Trigonal GdSiO from first principles

GdSiO was built from YSiO (R-3m; itself a constructed crystal) by replacing Y by La, then replacing La by Gd.

Structure relaxed by PBEsol in the program VASP. Also run on that structure: AM05+U+SOC (VASP; U = 6 eV on Gd f). Relaxed separately: the machine-learned potential MACE-MPA-0 and r2SCAN (VASP).

Computing times, on virtual CPUs of a shared Intel Xeon server
Method | k-points | One run
PBEsol (VASP) | 10×10×10 | 6 min on 16 CPUs
AM05+U+SOC (VASP) | 10×10×10 | 24 min on 12 CPUs
r2SCAN (VASP) | 10×10×10 | 4.6 min on 16 CPUs
SCAN0 (VASP) | 4×4×4 | 13 min on 16 CPUs
HSE06 (VASP) | 4×4×4 | 16 min on 16 CPUs
MACE-MPA-0 | n/a | under 1 s on 1 CPU
One run is the wall time to compute the 6-atom cell from scratch, at fixed geometry with those k-points, plus any analysis of its bands, orbitals and charges, which differs between methods. Semilocal runs correct the energies, forces and stresses of HSE06 (VASP) for a coarse k-mesh, and a single run's time leaves them out.

PBEsol: Without U the 4f levels lie too near the Fermi level. AM05+U+SOC: An open 4f shell can settle in one of several states; the spins' axis needn't be the easy one; the orbital moments and any gap depend on which of an open shell's states the run finds, which needn't be the lowest. r2SCAN: Without U the 4f levels lie too near the Fermi level. The spins were started parallel, and another order may lie lower.

Trigonal, R-3m (No. 166, hexagonal axes), with a = 3.800 Å, c = 25.025 Å
O 6c (0, 0, 0.1312)
Si 6c (0, 0, 0.3528)
Gd 6c (0, 0, 0.2246)

Gd has 4 O at 2.26 to 2.34 Å.

At 0 K, MACE-MPA-0 finds no imaginary vibration in a supercell of 24 atoms.

Property | Method and value
Band gap (eV) | AM05+U+SOC gives 0.42, r2SCAN gives 0.59
Formation energy (eV/atom) | MACE-MPA-0 gives −2.214, r2SCAN gives −2.320
Spin moment per atom (μB) | PBEsol gives 2.33, AM05+U+SOC gives 2.32, r2SCAN gives 2.33
Volume per atom (Å³) | PBEsol gives 17.38, MACE-MPA-0 gives 17.76, r2SCAN gives 17.81
Bulk modulus (GPa) | MACE-MPA-0 gives 117
Harmonic-mean hole mass (m_e) | r2SCAN gives 0.83